Relaxed structures: AlSb/In0.5625Al0.4375As0.4375Sb0.5625 on InAs(001)

Each layer is strained to the substrate's lattice, and an alloy is one quasirandom cell.

A superlattice of the two layers (Al34As10In14Sb38), relaxed in r2SCAN:
96
Lattice="8.6069 0 0 0 8.6069 0 0 0 37.392" pbc="T T T"
Al 0.001 4.303 0.7
Al 8.594 0.012 0.763
Al 4.29 4.303 0.847
Al 4.309 0.009 0.927
Sb 2.106 4.293 2.34
Sb 6.489 4.313 2.331
Sb 2.104 0.015 2.377
Sb 6.497 0 2.397
Al 2.125 2.162 3.926
Al 6.477 2.171 3.913
Al 2.125 6.45 3.9
Al 6.48 6.444 3.922
Sb 4.304 2.159 5.448
Sb 4.297 6.452 5.441
Sb 8.602 2.159 5.499
Sb 0.005 6.451 5.494
Al 0 0 7.041
Al 4.302 0 7.006
Al 0.001 4.305 7.045
Al 4.302 4.306 7.009
Sb 2.16 0.001 8.587
Sb 2.161 4.302 8.577
Sb 6.446 4.304 8.575
Sb 6.446 8.606 8.582
Al 2.157 2.16 10.139
Al 6.452 2.157 10.135
Al 2.155 6.446 10.136
Al 6.453 6.449 10.133
Sb 0 2.167 11.692
Sb 4.306 2.166 11.696
Sb 4.307 6.437 11.689
Sb 8.606 6.439 11.688
Al 0.007 8.605 13.219
Al 4.301 8.602 13.213
Al 4.315 4.305 13.276
Al 8.599 4.306 13.279
Sb 6.453 -0.001 14.75
Sb 2.157 4.31 14.827
Sb 2.159 8.598 14.766
Sb 6.453 4.304 14.864
Al 2.161 2.127 16.337
Al 6.45 2.099 16.365
Al 2.164 6.478 16.366
Al 6.45 6.509 16.366
Sb 0.015 2.045 17.877
Sb 4.292 2.044 17.907
Sb 0.003 6.555 17.894
Sb 4.309 6.562 17.932
In 4.342 4.291 19.533
In 8.581 4.293 19.496
Al 0.089 0.004 19.561
Al 4.215 0.011 19.61
As 2.127 8.605 20.967
Sb 6.483 0.064 21.07
Sb 2.144 4.322 21.191
Sb 6.479 4.224 21.294
In 2.093 2.003 22.697
In 2.104 6.624 22.73
Al 6.565 2.074 22.797
In 6.511 6.517 22.854
As 8.551 2.091 24.232
Sb 4.387 1.992 24.305
As 0.045 6.494 24.357
Sb 4.264 6.579 24.502
In 0.041 4.259 25.772
In 8.59 0.027 25.878
In 4.219 4.213 25.962
Al 4.316 0.065 26.093
As 6.41 0.041 27.438
As 2.195 0.123 27.362
As 2.073 4.158 27.461
Sb 6.494 4.286 27.575
Al 2.055 2.098 28.846
In 2.158 6.472 28.785
Al 6.447 6.635 28.865
Al 6.552 1.989 28.965
As 0.038 1.976 30.306
Sb 4.267 2.035 30.365
Sb 8.54 6.592 30.433
Sb 4.369 6.583 30.488
In 8.565 4.159 31.789
Al 0.096 0.134 31.97
In 4.364 4.266 32.012
Al 4.191 0.056 32.123
As 2.087 0.055 33.448
Sb 6.505 0.143 33.514
Sb 2.081 4.309 33.548
Sb 6.551 4.182 33.697
In 2.022 6.596 35.112
In 2.054 2.068 35.166
In 6.583 6.519 35.187
Al 6.589 2.102 35.292
Sb 4.37 2.119 36.745
As 8.553 2.121 36.786
As 0.021 6.498 36.836
Sb 4.282 6.496 36.758
